Relaxed structures: amorphous SiO2/HfO2 with an oxide layer of 75% Ba and 25% Nd

Each slab has the added oxide between SiO2 below and HfO2 above. Learned potentials melted, quenched and relaxed it. DFT then relaxed only its middle, for up to 12 steps.

A slab (Ba6Hf24Nd2O105Si24), relaxed in r2SCAN:
161
Lattice="10.5 0 0 0 10.5 0 0 0 29" pbc="T T F"
O 5.556 5.339 5.032
O 2.915 6.08 5.059
O 3.831 10.454 5.072
O 4.749 7.971 5.153
O 6.627 9.704 5.176
O 1.243 9.675 5.306
Si 4.431 6.442 5.538
O 7.293 3.114 5.584
O 9.223 9.119 5.574
Si 5.069 9.499 5.611
O 1.045 4.351 5.693
O 0.517 7.113 5.691
Si 2.395 0.167 5.87
O 1.891 1.73 5.925
Si 1.555 5.878 5.949
O 9.864 2.401 5.996
Si 6.113 4.17 6.031
Si 0.204 8.68 6.083
Si 7.862 9.688 6.252
Si 0.844 2.901 6.429
O 4.822 3.277 6.503
Si 8.362 2.306 6.562
O 8.015 0.734 6.741
O 4.457 6.346 7.152
O 5.171 9.845 7.21
O 6.718 4.893 7.37
O 2.683 10.059 7.357
O 1.917 5.953 7.53
O 7.599 8.615 7.467
O 0.293 8.938 7.69
O 8.348 3.036 8.033
O 0.941 3.118 8.043
Si 4.509 2.993 8.083
Si 3.371 5.82 8.215
Si 4.021 10.445 8.192
O 3.85 1.557 8.282
Si 7.117 3.914 8.613
O 3.652 4.265 8.632
O 8.753 6.692 8.634
Si 7.848 8.015 8.893
O 5.856 2.915 8.976
Si 0 9.027 9.309
O 0.061 5.008 9.414
Si 0.423 3.468 9.542
O 3.889 6.562 9.601
O 6.45 7.583 9.598
O 8.849 9.097 9.589
O 4.341 9.915 9.651
Si 9.781 6.32 9.819
O 7.472 4.677 9.931
O 0.338 7.539 10
O 0.798 10.178 10.003
O 9.684 2.641 10.199
Si 5.244 6.933 10.476
O 1.562 3.422 10.752
Si 4.981 9.753 11.137
O 6.601 10.002 11.146
O 8.907 6.112 11.184
O 5.824 5.692 11.376
Ba 4.272 2.752 11.499
O 4.78 8.146 11.497
Si 7.51 5.179 11.615
Si 9.034 2.517 11.691
O 8.592 1 11.952
O 7.788 3.506 12.018
O 4.213 0.227 12.14
Si 7.825 10.088 12.246
Si 1.129 3.768 12.365
O 8.962 8.979 12.416
Ba 0.895 10.427 12.399
O 10.334 2.76 12.675
O 0.723 5.252 12.775
O 2.405 3.2 13.166
O 7.644 5.718 13.2
Nd 9.597 6.963 13.36
O 6.999 10.197 13.652
O 1.892 8.588 13.759
Ba 4.555 8.721 14.27
Ba 2.116 5.346 15.278
Si 7.335 10.346 15.268
O 0.137 7.138 15.417
Ba 1.973 1.828 15.504
O 0.312 10.41 15.465
O 8.216 1.164 15.622
Ba 6.565 3.458 15.563
Hf 1.491 8.775 15.664
O 8.276 9.147 15.831
O 5.828 10.465 15.844
O 3.168 10.164 15.921
O 3.943 3.45 15.977
O 3.136 7.466 16.206
Hf 9.433 0.098 17.075
O 8.008 4.746 17.304
O 0.262 1.944 17.54
Nd 9.38 7.062 17.479
Hf 4.465 10.482 17.463
O 5.57 1.985 17.64
O 5.505 8.554 17.631
O 0.398 8.887 17.55
O 0.169 5.029 17.664
O 2.86 5.265 17.721
O 5.346 5.303 17.701
O 3.057 1.496 18.044
Hf 4.058 3.543 17.987
Hf 4.022 7.059 18.042
O 8.363 1.597 18.181
Hf 9.328 3.461 18.18
O 8.362 9.432 18.417
O 3.174 9.202 18.491
O 7.809 6.905 19.117
Hf 1.447 1.84 19.232
Hf 1.474 5.271 19.226
Hf 6.721 5.257 19.181
Hf 6.744 8.653 19.222
Hf 6.71 1.892 19.274
Hf 1.422 8.69 19.303
O 2.602 3.534 19.465
O 2.617 6.974 19.481
O 5.706 0.044 19.56
O 7.921 3.624 19.622
O 0.136 7.021 19.633
O 0.554 0.047 19.719
O 5.381 3.516 19.706
O 5.367 6.978 19.748
O 0.126 3.466 19.756
O 1.353 1.763 21.38
O 6.603 1.763 21.378
O 1.354 5.264 21.382
O 6.604 5.265 21.38
O 1.357 8.758 21.385
O 6.604 8.761 21.381
O 4.076 1.771 21.574
O 9.325 1.762 21.572
O 4.075 5.274 21.576
O 9.326 5.266 21.576
O 4.076 8.769 21.575
O 9.328 8.763 21.575
Hf 5.191 0.019 21.862
Hf 10.442 0.014 21.863
Hf 5.191 3.522 21.862
Hf 10.441 3.515 21.863
Hf 5.194 7.02 21.864
Hf 10.445 7.015 21.867
Hf 2.606 1.77 22.964
Hf 7.853 1.763 22.963
Hf 2.606 5.27 22.968
Hf 7.856 5.264 22.965
Hf 2.608 8.768 22.969
Hf 7.857 8.763 22.965
O 1.31 0.02 23.337
O 6.559 0.018 23.337
O 1.31 3.52 23.338
O 6.56 3.518 23.336
O 1.314 7.014 23.343
O 6.564 7.015 23.338
O 3.752 0.021 23.387
O 9.001 0.013 23.387
O 3.752 3.521 23.388
O 9.001 3.512 23.386
O 3.757 7.022 23.395
O 9.006 7.015 23.393

A slab (Ba6Hf24Nd2O105Si24), relaxed in r2SCAN:
161
Lattice="10.5 0 0 0 10.5 0 0 0 30" pbc="T T F"
O 7.792 6.409 5.49
O 9.318 0.576 5.604
O 6.5 4.325 5.643
O 5.131 6.697 5.598
O 0.735 9.336 5.628
O 4.4 3.028 5.68
O 9.634 3.344 5.774
O 7.236 1.981 5.929
O 1.735 3.892 5.865
O 2.828 7.731 5.887
O 10.344 5.91 5.981
Si 6.416 5.857 6.065
Si 5.953 2.95 6.245
O 9.013 8.357 6.244
Si 8.843 1.992 6.264
Si 9.833 9.723 6.34
Si 0.259 4.372 6.385
Si 9.035 6.769 6.446
Si 2.049 9.017 6.485
Si 3.193 3.701 6.593
O 2.794 10.474 6.593
Si 3.943 6.858 6.701
O 3.531 5.275 7.074
O 3.059 2.506 7.716
O 6.294 5.914 7.694
O 9.304 1.963 7.833
O 5.747 2.725 7.834
Si 2.815 0.906 7.945
O 4.352 7.884 7.937
O 9.842 10.011 7.94
O 0.318 4.396 8.012
O 8.743 6.346 8.018
O 1.593 8.544 7.968
O 1.346 0.961 8.636
Si 10.226 0.905 8.667
O 3.918 0.04 8.831
Si 7.461 5.685 8.796
O 7.516 4.09 9.113
Si 4.345 8.962 9.17
Si 6.234 3.093 9.35
O 1.504 6.381 9.417
Si 0.689 4.976 9.461
Si 1.647 7.982 9.472
O 5.786 8.868 9.911
O 1.704 3.832 10.018
O 9.575 1.086 10.098
O 7.155 6.574 10.076
O 3.139 8.326 10.135
O 6.54 1.727 10.203
O 5.147 3.908 10.304
O 0.51 8.716 10.318
O 9.929 5.186 10.485
Si 6.956 8.027 10.757
O 8.37 8.852 10.881
Si 1.74 3.25 11.525
Si 9.928 8.908 11.504
Si 9.688 1.469 11.667
O 0.882 1.899 11.745
Si 6.598 1.408 11.81
O 3.278 2.825 11.852
O 9.266 3.095 11.917
Si 4.693 3.646 11.87
Si 9.893 4.598 12.041
O 6.409 7.71 12.219
O 10.118 10.387 12.227
O 8.09 1.12 12.327
O 1.023 4.46 12.372
O 5.796 0.163 12.454
O 5.916 2.745 12.505
O 10.08 7.876 12.688
Nd 4.233 7.348 12.788
O 4.46 4.88 12.879
O 3.542 9.489 12.917
O 9.167 5.307 13.259
Si 4.81 10.136 13.711
Ba 1.886 0.66 13.764
Ba 7.998 9.19 13.819
O 5.529 8.859 14.444
O 2.083 3.346 14.485
Ba 7.676 3.682 14.519
O 2.961 6.521 14.5
O 4.415 0.747 14.777
Ba 0.354 6.797 14.838
Hf 3.465 4.702 14.989
O 9.68 2.065 15.06
O 0.193 9.47 15.222
O 5.211 4.488 15.864
Hf 0.749 3.184 15.953
Hf 9.983 0.456 16.19
O 1.375 1.35 16.285
O 9.598 4.455 16.434
O 2.11 4.697 16.673
O 8.268 10.083 16.733
Ba 5.681 9.855 16.984
Ba 2.101 9.625 17.554
O 4.026 8.243 18.026
O 7.485 2.798 18.122
Nd 5.668 4.334 18.129
O 10.375 0.342 18.23
O 0.433 2.942 18.179
O 0.05 8.1 18.181
O 7.277 8.247 18.331
Hf 9.102 4.143 18.383
O 3.649 3.226 18.456
Hf 8.936 9.313 18.609
Hf 1.937 4.354 18.719
O 7.731 5.488 18.785
O 5.455 0.839 19.229
O 0.051 5.293 19.23
O 2.397 6.1 19.448
O 2.194 0.755 19.603
O 5.292 6.042 19.55
Hf 0.361 1.617 19.799
Hf 3.889 7.496 19.783
O 8.556 0.31 19.919
Hf 7.201 1.768 19.877
Hf 3.855 1.859 19.9
Hf 0.504 7.139 19.862
Hf 7.043 7.07 19.873
O 9.104 2.966 20.232
O 9.064 8.025 20.32
O 2.031 8.426 20.347
O 1.909 3.145 20.389
O 5.605 3.108 20.387
O 5.587 8.439 20.444
O 0.295 1.898 22.009
O 3.792 1.899 22.009
O 7.293 1.9 22.01
O 0.295 7.15 22.001
O 3.796 7.151 22.001
O 7.297 7.15 22.002
O 0.295 4.425 22.199
O 3.792 4.425 22.196
O 7.294 4.426 22.198
O 0.295 9.677 22.198
O 3.8 9.678 22.198
O 7.298 9.679 22.195
Hf 2.043 3.308 22.491
Hf 5.543 3.311 22.488
Hf 9.043 3.31 22.49
Hf 2.047 8.562 22.481
Hf 5.548 8.562 22.482
Hf 9.045 8.561 22.484
Hf 0.295 0.645 23.592
Hf 3.797 0.645 23.591
Hf 7.297 0.646 23.592
Hf 0.296 5.897 23.586
Hf 3.794 5.898 23.584
Hf 7.295 5.898 23.586
O 2.043 1.938 23.967
O 5.54 1.942 23.964
O 9.047 1.94 23.964
O 2.045 4.748 24.016
O 5.543 4.752 24.01
O 9.044 4.75 24.013
O 2.044 7.19 23.954
O 5.545 7.193 23.956
O 9.048 7.191 23.958
O 2.048 9.996 24.011
O 5.55 9.999 24.013
O 9.043 9.997 24.016

A slab (Ba6Hf24Nd2O105Si24), relaxed in r2SCAN:
161
Lattice="10.5 0 0 0 10.5 0 0 0 30" pbc="T T F"
O 3.676 7.601 5.38
O 3.082 10.198 5.514
O 5.307 5.463 5.595
O 2.122 2.226 5.677
O 2.661 4.949 5.67
O 0.123 4.007 5.872
O 5.762 9.239 5.887
Si 3.829 6.07 5.977
O 0.396 0.261 6.105
O 7.866 4.524 6.129
O 7.292 7.121 6.12
Si 4.127 9.036 6.059
O 8.884 2.026 6.23
Si 1.704 3.715 6.233
O 8.358 9.813 6.184
Si 1.979 0.696 6.253
Si 6.698 5.622 6.476
Si 9.169 3.607 6.554
Si 7.172 8.71 6.553
Si 9.377 0.523 6.682
O 3.804 6.419 7.56
O 4.008 9.13 7.676
O 2.336 0.606 7.847
O 1.901 3.538 7.836
O 6.119 5.39 8.028
O 9.402 3.874 8.139
O 7.287 8.563 8.187
O 9.405 0.626 8.309
O 8.967 6.445 8.423
Si 3.455 10.267 8.671
Si 4.685 5.792 8.751
Si 9.754 5.168 9.044
O 0.86 5.498 9.096
Si 8.414 7.812 9.097
O 4.608 0.813 9.194
Si 2.044 4.314 9.235
O 3.604 4.749 9.388
O 7.169 0.515 9.498
Si 8.765 0.124 9.683
O 9.302 9.036 9.67
O 2.905 9.461 9.959
O 5.176 6.603 10.063
Si 5.827 1.051 10.2
O 1.711 3.326 10.45
O 9.293 4.942 10.55
O 7.662 7.357 10.477
O 5.769 2.612 10.718
O 9.179 0.841 11.027
Si 6.239 7.106 11.174
O 1.749 0.817 11.364
Si 2.308 9.791 11.429
O 5.649 0.319 11.611
Si 1.884 2.412 11.795
Ba 8.456 3.092 11.882
O 5.548 8.356 11.863
O 1.132 8.856 11.93
Ba 0.119 6.593 12.106
Si 5.022 2.859 12.222
O 3.463 2.414 12.277
O 4.953 4.458 12.443
O 6.636 6.228 12.502
O 3.476 9.715 12.602
Si 5.121 9.698 12.62
O 0.646 2.648 12.781
O 2.132 5.413 12.816
Ba 10.261 0.18 13.152
O 6.071 2.354 13.316
Si 5.672 5.402 13.527
O 5.576 9.857 14.136
Si 2.738 5.667 14.225
O 4.368 6.09 14.32
O 6.554 4.921 14.788
O 9.967 6.802 14.838
O 2.083 7.035 14.903
O 9.201 1.493 15.29
O 2.578 4.38 15.269
O 0.676 9.238 15.395
Ba 3.426 9.297 15.384
Ba 6.578 1.496 15.526
Si 0.651 7.601 15.545
O 2.351 1.484 15.57
Ba 9.487 4.472 15.957
Si 2.518 2.982 16.162
Nd 0.217 0.775 16.585
Nd 5.341 5.259 16.73
O 1.073 3.086 17.023
O 3.971 3.146 16.975
O 7.439 3.519 17.073
O 0.832 7.347 17.147
O 4.193 7.345 17.108
O 9.574 1.663 18.6
O 5.94 1.672 18.711
O 6.238 6.802 18.699
O 9.479 9.457 18.707
O 2.433 1.513 18.773
O 9.561 4.176 18.845
O 2.497 9.11 18.792
O 6.063 9.387 18.778
Hf 7.706 2.932 18.917
O 5.736 4.22 18.86
O 9.317 6.914 18.852
Hf 0.572 8.123 18.931
Hf 4.42 8.13 18.855
O 2.496 4.14 18.966
Hf 4.179 2.778 19.095
Hf 0.771 2.896 19.147
Hf 7.737 8.08 19.291
O 4.1 6.601 20.141
O 0.914 6.609 20.202
Hf 2.487 0.126 20.305
Hf 5.981 0.301 20.301
Hf 9.499 0.32 20.302
Hf 9.466 5.508 20.332
O 7.761 1.389 20.439
Hf 5.978 5.51 20.363
Hf 2.508 5.393 20.455
O 0.719 1.402 20.58
O 4.21 1.354 20.566
O 7.687 4.168 20.668
O 0.696 9.361 20.743
O 0.701 4.149 20.846
O 7.702 6.687 20.76
O 4.261 9.358 20.755
O 7.759 9.393 20.814
O 4.242 4.106 20.865
O 2.476 0.019 22.467
O 5.976 0.022 22.461
O 9.467 0.021 22.463
O 2.478 5.271 22.471
O 5.98 5.273 22.473
O 9.469 5.272 22.475
O 2.481 2.742 22.66
O 5.977 2.745 22.665
O 9.476 2.745 22.663
O 2.479 7.992 22.662
O 5.982 7.991 22.666
O 9.478 7.991 22.663
Hf 0.728 9.106 22.948
Hf 4.231 9.105 22.946
Hf 7.729 9.107 22.947
Hf 0.729 3.858 22.952
Hf 4.229 3.858 22.953
Hf 7.727 3.861 22.956
Hf 2.478 1.269 24.05
Hf 5.977 1.267 24.049
Hf 9.475 1.271 24.049
Hf 2.48 6.521 24.054
Hf 5.981 6.52 24.059
Hf 9.478 6.522 24.058
O 0.73 5.224 24.426
O 4.229 5.224 24.428
O 7.726 5.224 24.437
O 0.721 10.474 24.419
O 4.23 10.471 24.419
O 7.723 10.474 24.421
O 0.729 2.414 24.472
O 4.226 2.414 24.479
O 7.727 2.416 24.479
O 0.729 7.667 24.477
O 4.229 7.666 24.477
O 7.731 7.669 24.481

A slab (Ba6Hf24Nd2O105Si24), relaxed in r2SCAN:
161
Lattice="10.5 0 0 0 10.5 0 0 0 30" pbc="T T F"
O 2.317 4.683 5.355
O 4.77 3.497 5.548
O 10.159 4.002 5.517
O 4.715 6.122 5.625
O 7.372 3.883 5.907
Si 3.841 4.795 5.947
O 1.594 2.268 6.129
Si 1.159 3.825 6.143
O 6.919 7.622 6.159
O 6.469 1.469 6.38
Si 6.066 3.047 6.431
O 2.811 0.039 6.501
Si 8.874 3.632 6.469
O 8.157 9.908 6.502
Si 5.41 7.195 6.635
O 4.389 8.449 6.703
O 8.982 2.022 6.762
O 9.612 7.793 6.916
Si 8.081 8.376 7.043
Si 7.846 0.887 7.058
Si 2.26 1.358 7.277
Si 3.17 9.232 7.394
O 3.602 4.779 7.546
O 1.856 8.238 7.561
O 1.033 4.197 7.73
O 8.996 4.578 7.791
O 5.712 3.369 8.003
Si 0.318 7.854 8.036
O 3.384 2.216 8.09
O 5.585 6.609 8.15
O 1.217 0.791 8.38
Si 4.162 3.597 8.489
O 7.768 0.681 8.643
Si 10.361 4.846 8.644
O 7.567 8.204 8.602
O 0.245 6.421 8.81
O 3.718 9.927 8.771
O 10.392 9.069 9.013
Si 6.386 7.442 9.306
Si 0.66 10.366 9.595
O 5.532 0.866 9.941
Si 7.092 1.322 9.959
O 4.032 3.975 10.022
O 10.1 4.069 10.054
O 5.43 8.524 10.071
Si 4.668 9.994 10.089
O 7.615 2.867 10.18
O 10.141 0.792 10.399
O 6.954 6.389 10.354
O 1.659 9.722 10.685
Si 8.866 3.546 11.021
O 7.678 0.52 11.221
Ba 4.08 6.072 11.241
O 3.965 10.071 11.556
Si 9.186 0.814 11.689
O 8.424 4.849 11.846
Si 7.594 6.24 11.867
O 9.337 2.396 12.112
Si 2.422 9.756 12.128
O 8.632 7.461 12.226
O 2.408 8.208 12.731
O 9.456 10.102 12.731
O 6.289 6.114 12.759
Si 8.448 8.811 13.146
O 6.897 9.156 13.1
O 1.937 0.345 13.165
Ba 3.6 2.4 13.631
O 3.394 5.893 13.747
Si 3.003 7.448 14.097
O 6.857 1.225 14.309
O 4.434 8.176 14.412
O 9.034 8.607 14.649
Hf 5.806 9.914 14.631
O 5.734 3.661 14.812
Nd 5.656 6.039 14.94
Si 6.869 2.574 15.234
Ba 0.173 0.284 15.309
O 4.222 0.354 15.323
O 2.124 7.415 15.45
O 8.3 3.322 15.566
O 2.481 3.288 15.658
O 7.743 6.27 15.777
O 6.384 8.683 16.051
Hf 8.365 8.294 16.487
Nd 2.228 5.232 16.554
O 6.384 1.949 16.707
Hf 8.722 4.888 16.823
O 8.178 10.419 16.866
O 4.542 5.774 17.146
O 10.332 9.08 17.117
Ba 3.829 8.753 17.173
Ba 3.846 1.986 17.389
O 9.437 6.814 17.43
O 0.119 4.535 17.553
Si 7.224 0.929 17.666
O 7.44 4.52 18.253
O 2.257 0.058 18.387
O 6.042 0.11 18.497
Hf 0.126 7.888 18.625
O 8.025 1.869 18.686
O 2.024 7.045 18.665
Hf 5.686 5.553 18.761
O 6.795 7.196 18.781
O 2.401 3.793 18.913
O 5.331 3.593 19.486
Hf 0.409 4.546 19.569
O 9.187 8.714 19.701
O 9.847 6.221 19.886
Hf 7.498 3.378 20.085
O 9.504 3.375 20.153
O 4.255 5.764 20.218
O 4.049 9.039 20.195
Hf 2.49 0.13 20.292
O 4.089 1.412 20.345
Ba 9.518 0.605 20.39
Hf 8.007 7.229 20.376
Hf 5.624 10.467 20.413
Hf 3.543 3.7 20.474
Hf 2.903 7.243 20.47
O 7.038 5.33 20.806
O 1.479 8.801 20.831
O 1.439 1.721 20.93
O 6.802 1.64 20.962
O 1.806 5.306 20.951
O 6.786 8.877 20.981
O 2.876 0.057 22.562
O 8.127 0.05 22.57
O 2.874 3.559 22.567
O 8.125 3.556 22.57
O 2.87 7.066 22.565
O 8.122 7.055 22.569
O 0.35 0.058 22.758
O 5.601 0.057 22.763
O 0.349 3.559 22.759
O 5.601 3.557 22.764
O 0.345 7.059 22.758
O 5.596 7.057 22.761
Hf 1.466 1.808 23.048
Hf 1.463 5.311 23.049
Hf 1.466 8.809 23.047
Hf 6.716 1.806 23.056
Hf 6.713 5.309 23.055
Hf 6.715 8.807 23.054
Hf 4.129 0.056 24.148
Hf 4.126 7.058 24.149
Hf 9.384 0.054 24.15
Hf 4.129 3.556 24.151
Hf 9.381 3.556 24.151
Hf 9.379 7.057 24.151
O 2.838 1.81 24.52
O 8.09 1.809 24.526
O 2.834 5.313 24.52
O 8.088 5.309 24.524
O 2.837 8.813 24.52
O 8.088 8.806 24.527
O 0.03 1.806 24.571
O 5.278 1.806 24.577
O 0.028 5.308 24.574
O 5.275 5.308 24.577
O 0.03 8.807 24.574
O 5.277 8.805 24.576

A slab (Ba6Hf24Nd2O105Si24), relaxed in r2SCAN:
161
Lattice="10.5 0 0 0 10.5 0 0 0 30" pbc="T T F"
O 1.498 8.148 5.287
O 4.139 8.991 5.417
O 9.318 9.075 5.389
O 3.448 6.298 5.707
O 6.758 9.815 5.656
Si 2.994 7.885 5.89
Si 0.307 8.926 6.078
O 0.81 10.486 6.181
Si 5.265 9.789 6.343
Si 8.231 9.89 6.315
O 5.073 0.924 6.517
O 8.931 0.849 6.707
O 4.364 3.748 6.748
O 0.397 2.699 6.959
Si 3.603 5.219 6.968
Si 0.012 1.104 7.07
Si 4.455 2.186 7.354
O 2.082 4.79 7.398
O 2.825 8.132 7.498
O 10.45 8.149 7.497
O 2.952 1.601 7.553
O 5.263 8.869 7.72
O 8.076 9.159 7.748
Si 1.056 3.74 8.068
O 4.382 6.175 8.075
O 8.307 6.559 8.168
Si 9.045 8.014 8.326
Si 4.171 7.804 8.356
O 0.596 0.721 8.568
O 5.297 2.321 8.753
Si 2.056 1.378 8.886
O 6.665 4.502 8.868
O 10.365 4.466 8.874
O 8.229 2.657 9.238
O 1.799 2.92 9.28
Si 7.464 5.824 9.358
Si 6.591 3.018 9.533
O 2.798 0.395 9.912
Si 9.296 3.728 9.892
O 9.332 8.303 9.864
O 4.031 7.814 9.962
O 6.554 6.902 10.179
Ba 1.194 8.536 10.355
O 8.488 5.071 10.47
O 5.324 0.165 10.921
O 10.091 2.929 11.049
Si 3.898 0.71 11.139
O 6.464 3.031 11.111
Si 5.116 7.082 11.078
O 3.616 2.284 11.604
O 4.817 5.62 11.625
Ba 7.297 9.616 12.04
O 5.282 8.118 12.26
O 2.953 0.187 12.483
Nd 6.731 4.731 12.507
O 0.835 7.406 12.51
Si 0.025 3.276 12.579
O 0.32 4.843 12.613
Si 2.821 1.803 12.954
O 1.315 2.398 13.065
Si 0.111 6.276 13.364
O 9.207 2.986 13.474
O 8.935 6.484 13.536
O 7.161 1.274 13.728
Ba 2.958 8.277 13.975
O 9.669 0.523 14.164
Si 8.589 1.73 14.343
O 3.684 2.041 14.289
O 6.368 3.867 14.482
O 7.137 8.271 14.71
O 0.844 6.13 14.818
O 9.795 8.485 14.828
Hf 5.629 2.072 14.937
Si 8.525 7.461 14.855
Si 10.269 9.974 15.322
O 1.357 10.072 15.452
O 8.352 2.247 15.863
O 4.219 8.338 16.014
O 5.892 0.368 16.073
O 8.522 6.509 16.146
Si 0.964 5.494 16.347
Hf 5.978 8.926 16.407
O 2.616 5.273 16.508
Ba 2.051 2.3 16.551
O 0.242 4.09 16.58
O 9.428 10.297 16.651
O 5.366 2.73 16.754
Nd 7.22 4.452 16.848
O 5.288 5.529 17.066
O 0.453 6.551 17.458
Hf 8.895 1.438 17.727
Si 3.82 5.378 17.659
O 7.447 8.418 17.738
Ba 2.499 9.052 17.97
O 3.421 1.045 18.139
Hf 5.274 1.215 18.139
Hf 9.111 7.394 18.066
O 5.309 9.619 18.329
O 0.169 1.661 18.532
O 7.752 2.894 18.483
O 3.571 4.054 18.626
O 3.519 6.645 18.622
O 8.153 5.714 18.676
O 0.009 8.658 18.876
O 7.6 0.448 18.952
Ba 0.289 4.514 19.556
Hf 6.769 9.101 19.701
O 5.472 2.305 19.948
O 8.412 7.83 20.141
O 5.714 7.554 20.386
Hf 3.781 3.419 20.52
Hf 7.377 6.064 20.54
Hf 0.416 1.337 20.572
Hf 7.377 1.698 20.577
O 2.022 2.559 20.593
Hf 3.783 6.757 20.609
O 2.144 7.79 20.654
O 9.21 2.424 20.757
Hf 0.326 8.643 20.79
O 1.602 10.224 20.87
O 5.526 5.026 20.991
O 2.641 5.097 21.003
O 6.167 10.46 21.026
O 9.034 5.236 21.145
O 9.444 10.27 21.08
O 0.441 1.263 22.698
O 3.926 1.255 22.692
O 7.445 1.257 22.697
O 0.442 6.512 22.692
O 3.942 6.508 22.695
O 7.424 6.511 22.697
O 0.436 3.989 22.895
O 3.935 3.979 22.879
O 7.43 3.985 22.885
O 0.441 9.235 22.884
O 3.939 9.231 22.887
O 7.442 9.235 22.894
Hf 2.188 5.102 23.176
Hf 5.681 5.104 23.18
Hf 9.183 5.1 23.177
Hf 5.688 10.346 23.176
Hf 2.189 10.353 23.178
Hf 9.192 10.354 23.184
Hf 0.437 2.516 24.281
Hf 3.933 2.515 24.273
Hf 7.433 2.518 24.275
Hf 0.44 7.768 24.275
Hf 3.938 7.764 24.279
Hf 7.437 7.764 24.281
O 5.683 1.224 24.64
O 2.19 6.475 24.647
O 9.186 6.475 24.644
O 2.184 1.224 24.653
O 9.191 1.226 24.655
O 2.19 3.667 24.704
O 5.68 3.665 24.704
O 9.179 3.665 24.703
O 5.683 6.472 24.658
O 2.188 8.917 24.705
O 5.687 8.914 24.706
O 9.193 8.915 24.707

A slab (Ba6Hf24Nd2O105Si24), relaxed in r2SCAN:
161
Lattice="10.5 0 0 0 10.5 0 0 0 30" pbc="T T F"
O 9.98 6.447 5.431
O 8.835 9.25 5.452
O 1.002 4.284 5.777
O 8.344 1.584 5.858
Si 9.176 7.733 6.069
O 4.013 0.08 6.232
O 3.7 4.014 6.194
O 8.813 4.104 6.172
O 5.351 8.254 6.225
O 2.123 1.965 6.298
Si 10.143 5.045 6.271
O 7.734 7.048 6.261
Si 8.335 0.041 6.38
O 6.27 3.27 6.443
Si 2.203 3.553 6.603
Si 7.845 2.907 6.694
O 1.362 9.98 6.656
O 6.756 10.362 6.72
O 5.545 5.747 6.813
Si 5.262 9.753 6.849
Si 2.582 0.539 6.885
Si 6.294 7.138 6.942
Si 5.084 4.227 7.011
O 10.095 8.07 7.366
O 9.394 0.018 7.636
Si 0.196 9.522 7.721
O 10.331 5.324 7.874
O 1.98 3.914 8.191
O 7.871 2.614 8.309
O 4.989 9.603 8.436
O 2.798 0.661 8.484
O 6.611 7.559 8.49
O 4.756 4.007 8.58
Si 0.583 4.335 8.92
O 10.26 2.956 9.093
O 0.914 9.46 9.17
Si 6.036 8.796 9.367
Si 8.787 2.561 9.632
O 7.145 9.88 9.749
Si 2.028 10.495 9.753
Si 4.345 4.145 10.109
O 0.945 5.094 10.314
O 4.202 5.74 10.409
O 8.825 1.177 10.483
O 3.091 3.224 10.491
O 1.316 1.212 10.553
O 8.247 3.685 10.69
O 5.429 8.128 10.704
O 3.018 9.853 10.871
O 5.559 3.621 11.076
O 6.792 5.916 11.081
Si 7.917 10.42 11.062
Si 5.254 6.612 11.275
Si 2.108 2.329 11.408
Si 6.994 4.325 11.509
O 8.622 9.225 11.827
Si 1.214 4.906 11.958
O 6.889 0.657 12.117
O 0.945 3.24 12.057
O 3.092 1.543 12.442
Si 3.175 10.389 12.418
O 2.625 5.09 12.692
O 10.458 5.669 12.655
O 5.145 6.729 12.851
Nd 7.458 7.662 13.028
O 4.626 10.01 12.989
O 7.103 4.111 13.073
Ba 9.251 2.294 13.334
O 1.961 9.773 13.301
Si 6.042 0.23 13.481
Nd 4.742 3.85 13.812
O 5.774 1.582 14.3
Si 10.165 5.785 14.302
O 6.827 9.539 14.269
O 0.877 1.45 14.487
O 8.77 6.67 14.5
Si 1.421 10.473 14.745
O 9.845 4.258 14.776
Ba 3.128 7.296 14.821
O 0.84 6.467 15.103
O 5.221 5.371 15.375
O 0.308 9.66 15.636
O 2.71 10.205 15.719
O 3.849 3.203 15.832
Ba 1.248 3.397 16.457
Ba 8.043 4.738 16.643
Ba 8.585 8.499 16.59
Ba 4.844 0.99 16.768
Hf 4.449 4.638 17.044
O 2.709 5.707 17.019
Hf 1.383 9.938 17.493
O 6.693 6.552 17.629
O 2.32 1.237 17.76
O 6.051 3.582 17.835
O 2.695 8.484 17.911
O 10.301 5.409 18.053
O 0.137 8.141 18.18
O 9.923 10.442 18.231
O 9.745 2.884 18.284
Hf 1.452 6.557 18.415
O 3.298 3.544 18.633
O 6.93 8.911 18.662
O 6.788 1.243 18.892
Hf 8.746 1.304 19.074
O 3.291 6.597 19.467
Hf 6.779 6.818 19.507
Hf 2.885 1.536 19.637
O 8.001 5.062 19.612
O 4.379 10.45 19.639
Hf 9.954 4.273 19.739
O 1.687 10.214 19.705
Hf 6.485 3.517 19.81
Hf 3.211 8.656 19.89
O 1.307 5.147 20.011
O 5.38 5.232 19.976
Hf 10.082 9.029 19.978
Hf 6.387 9.977 20.118
Hf 3.321 4.74 20.209
O 8.542 7.7 20.414
O 1.433 2.516 20.496
O 4.754 2.599 20.503
O 8.421 2.737 20.489
O 1.303 7.853 20.473
O 5.194 8.069 20.463
O 8.519 10.41 20.474
O 3.163 3.863 22.101
O 6.667 3.867 22.103
O 10.164 3.864 22.098
O 3.178 9.117 22.108
O 6.673 9.118 22.113
O 10.169 9.113 22.11
O 3.169 1.34 22.298
O 6.669 1.344 22.305
O 10.169 1.339 22.292
O 3.169 6.593 22.296
O 6.669 6.594 22.303
O 10.169 6.593 22.296
Hf 1.418 2.458 22.582
Hf 4.918 2.459 22.589
Hf 8.42 2.459 22.586
Hf 1.42 7.709 22.591
Hf 4.92 7.71 22.595
Hf 8.42 7.712 22.596
Hf 3.165 5.123 23.682
Hf 6.667 5.124 23.687
Hf 10.167 5.122 23.68
Hf 3.17 10.375 23.69
Hf 6.67 10.376 23.694
Hf 10.171 10.377 23.688
O 1.417 1.026 24.113
O 4.917 1.026 24.118
O 8.424 1.027 24.115
O 1.416 3.833 24.051
O 4.916 3.833 24.056
O 8.418 3.835 24.055
O 1.418 6.273 24.111
O 4.915 6.272 24.118
O 8.42 6.274 24.116
O 1.422 9.084 24.06
O 4.921 9.086 24.064
O 8.421 9.085 24.068
